Relaxed point defects in Nd2MgZrO6 (P21/c)

Each is one defect in a periodic cell, named by the atoms that it adds and removes. Nearby atoms may have rearranged, and its site needn't be the most stable one. Unless it was free, the lattice is the bulk crystal's, which may come from another functional.

Zr in place of one Nd atom (Mg8Nd15O48Zr9, charge +1), loosely relaxed in r2SCAN:
80
Lattice="-11.1418 0 -0.0514 -5.5366 5.787 7.9847 5.5366 5.787 -7.9847" pbc="T T T"
Nd -2.741 5.474 -6.023
Nd 2.856 5.485 -6.025
O -5.012 6.002 -6.021
O 0.583 6.02 -5.99
O -7.248 6.99 -4.584
O -6.706 4.065 -4.523
O -1.656 6.955 -4.451
O -1.098 4.061 -4.445
Mg -8.352 8.658 -4.051
Mg -8.359 2.913 -4.027
Zr -5.657 5.807 -4.027
Zr -0.011 5.788 -4.006
O -3.988 4.635 -3.537
O -4.468 7.471 -3.529
O 1.793 4.775 -3.435
O 1.219 7.412 -3.399
O -6.576 5.592 -2.07
Zr -8.592 6.167 -2.075
O -7.76 2.618 -2.042
O -2.222 2.681 -2.022
Nd -5.505 3.216 -2.038
Nd 0.03 3.208 -2.007
O -0.602 5.55 -2.016
Nd -2.865 6.106 -2.028
O -7.736 8.235 -2.027
O -2.189 8.458 -2.011
Nd -5.481 8.993 -2.024
Nd 0.091 9.002 -1.987
O -9.321 4.765 -0.656
O -9.908 7.412 -0.619
O -4.482 1.744 -0.471
O -10.051 1.789 -0.47
O -3.967 4.611 -0.546
O -4.461 7.5 -0.483
O -9.455 10.367 -0.513
O -3.888 10.399 -0.481
Zr -8.341 2.922 -0.071
Mg -11.12 5.793 -0.072
Zr -2.81 2.907 -0.023
Mg -5.613 5.794 -0.023
Zr -8.316 8.652 -0.027
Zr -2.785 8.671 -0.016
O -7.258 1.186 0.427
O -1.691 1.172 0.401
O -6.665 4.047 0.408
O -1.089 4.045 0.386
O -6.671 9.831 0.399
O -1.085 9.813 0.41
O -7.194 6.988 0.536
O -1.641 6.967 0.452
Nd -11.232 2.566 1.913
Nd -5.666 2.586 1.939
O -8.954 3.145 1.925
O -10.528 6.008 1.939
O -3.39 3.128 1.97
Nd -8.255 5.475 2.002
Nd -2.666 5.473 1.998
O -4.939 6.006 1.99
Nd -5.636 8.343 1.983
Nd -11.24 8.364 1.974
O -8.948 8.904 1.958
O -3.369 8.932 1.994
O -12.246 4.062 3.472
O -6.654 4.059 3.515
O -12.797 6.944 3.499
O -7.225 6.93 3.569
Mg -8.336 2.899 3.968
Zr -11.126 5.773 3.951
Zr -5.533 5.776 3.979
Mg -8.354 8.675 3.971
O -9.445 4.623 4.403
O -10.02 7.5 4.422
O -4.442 7.537 4.44
O -3.872 4.593 4.456
O -11.733 5.526 5.945
Nd -13.987 6.108 5.931
O -6.113 5.569 5.982
Nd -8.401 6.109 5.957
Mg -11.108 5.784 7.946
Mg -5.535 5.783 7.978

Zr in place of one Mg atom (Mg7Nd16O48Zr9, charge +2), loosely relaxed in r2SCAN:
80
Lattice="-11.1418 0 -0.0514 -5.5366 5.787 7.9847 5.5366 5.787 -7.9847" pbc="T T T"
Mg -0.034 5.786 -8.009
O -4.946 6.04 -6.056
Nd -2.628 5.448 -5.983
O 0.506 6.003 -6.007
Nd 2.754 5.462 -5.904
O -6.7 4.077 -4.505
O -1.126 4.057 -4.453
O -7.241 6.954 -4.497
O -1.69 6.952 -4.421
Mg -2.802 2.893 -4.017
Zr -5.593 5.79 -4.007
Zr -0.027 5.79 -3.994
Mg -2.803 8.679 -4.018
Mg 2.768 8.68 -3.991
O -3.906 4.639 -3.593
O 1.67 4.641 -3.591
O -4.483 7.521 -3.573
O 1.131 7.484 -3.576
Nd -8.451 6.095 -2.054
Nd 0.077 8.899 -2.089
O -7.771 2.671 -2.044
O -2.18 2.651 -1.996
Nd -5.495 3.215 -2.035
Nd 0.081 3.255 -2.04
O -6.165 5.57 -2.035
O -0.604 5.592 -2.003
Nd -2.887 6.118 -2.039
O -7.773 8.454 -2.031
O -2.201 8.457 -1.997
Nd -5.5 8.994 -2.013
O -10.048 1.715 -0.549
O -4.445 1.739 -0.468
O -9.481 4.592 -0.534
O -3.897 4.62 -0.485
O -10.039 7.526 -0.503
O -9.478 10.413 -0.546
O -3.878 10.408 -0.455
O -4.463 7.526 -0.443
Mg -11.141 5.785 -0.051
Zr -8.331 2.905 -0.043
Zr -2.796 2.941 -0.021
Mg -5.571 5.785 -0.025
Zr -8.342 8.632 -0.028
Zr -2.811 8.663 -0.009
O -7.26 1.165 0.406
O -6.679 4.044 0.393
O -7.245 6.949 0.433
O -6.693 9.831 0.418
O -1.663 1.156 0.494
O -1.101 4.047 0.455
O -1.658 6.979 0.483
O -1.09 9.853 0.495
O -8.941 3.114 1.945
O -8.96 8.921 1.947
Nd -5.639 2.576 1.964
Nd -11.22 2.671 2.038
O -3.367 3.118 1.981
Nd -8.253 5.456 1.993
Nd -2.691 5.477 2
O -10.536 5.978 1.953
O -4.977 5.999 1.984
Nd -11.22 8.311 1.992
Nd -5.647 8.354 1.984
O -3.369 8.903 1.993
O -6.659 4.049 3.52
O -12.272 4.09 3.528
O -12.812 6.928 3.541
O -7.235 6.936 3.541
Zr -11.111 5.786 3.945
Zr -5.552 5.78 3.956
Mg -2.768 8.678 3.992
O -9.453 4.617 4.371
O -3.899 4.621 4.445
O -10.013 7.516 4.406
O -4.443 7.494 4.451
Nd -13.896 6.114 5.858
Nd -8.511 6.123 5.926
O -6.195 5.529 6.004
O -11.647 5.568 5.958
Zr -5.535 5.786 7.984

Zr in place of one Mg atom (Mg7Nd16O48Zr9, charge +1, atomic moments summing to 0.7 μB), loosely relaxed in r2SCAN:
80
Lattice="-11.1418 0 -0.0514 -5.5366 5.787 7.9847 5.5366 5.787 -7.9847" pbc="T T T"
Nd -2.619 5.436 -5.982
Nd 2.796 5.434 -5.958
O -4.905 6.043 -6.043
O 0.526 6.016 -6.009
O -6.696 4.073 -4.528
O -7.252 6.942 -4.51
O -1.12 4.061 -4.447
O -1.687 6.952 -4.434
Mg -2.802 2.893 -4.018
Zr -5.596 5.795 -4.03
Zr -0.009 5.803 -4
Mg -8.373 8.68 -4.043
Mg -2.802 8.679 -4.018
O -3.909 4.632 -3.596
O 1.671 4.643 -3.592
O -4.484 7.518 -3.581
O 1.122 7.5 -3.548
O -7.75 2.702 -2.057
Nd -8.441 6.091 -2.057
O -2.203 2.668 -1.999
Nd -5.49 3.228 -2.044
Nd 0.063 3.265 -2.03
O -6.158 5.573 -2.047
O -0.606 5.598 -2.008
Nd -2.894 6.113 -2.041
O -7.748 8.43 -2.038
O -2.219 8.438 -2.009
Nd 0.061 8.916 -2.028
Nd -5.484 8.988 -2.016
O -4.471 1.747 -0.475
O -10.044 1.773 -0.525
O -9.485 4.605 -0.537
O -3.902 4.634 -0.483
O -10.022 7.505 -0.499
O -4.47 7.516 -0.453
O -9.45 10.362 -0.536
O -3.868 10.416 -0.447
Zr -8.341 2.915 -0.052
Zr -2.812 2.932 -0.008
Mg -5.571 5.785 -0.025
Mg 0.001 5.786 0
Zr -8.327 8.641 -0.04
Zr -2.801 8.654 -0.001
Mg -5.57 11.573 -0.026
Zr 0 11.572 0.001
O -7.271 1.156 0.397
O -6.672 4.054 0.402
O -1.117 4.068 0.449
O -7.24 6.935 0.431
O -6.668 9.825 0.424
O -1.691 1.209 0.484
O -1.654 6.967 0.487
O -1.098 9.797 0.475
O -8.939 8.905 1.949
Nd -5.655 2.581 1.969
Nd -11.204 2.655 1.975
O -8.922 3.133 1.957
O -3.393 3.142 1.989
Nd -8.246 5.46 1.995
Nd -2.698 5.479 2.003
O -10.533 5.973 1.957
O -4.983 5.997 1.997
Nd -11.204 8.304 1.981
Nd -5.654 8.344 1.991
O -3.392 8.869 2.006
O -12.262 4.072 3.5
O -6.657 4.052 3.528
O -12.813 6.926 3.542
O -7.232 6.942 3.546
Zr -11.13 5.771 3.949
Zr -5.548 5.775 3.979
Mg -2.768 8.679 3.992
O -9.455 4.617 4.383
O -10.021 7.512 4.397
O -3.888 4.631 4.459
O -4.446 7.497 4.476
Nd -13.936 6.139 5.91
Nd -8.521 6.133 5.927
O -6.235 5.528 5.993
O -11.666 5.555 5.958
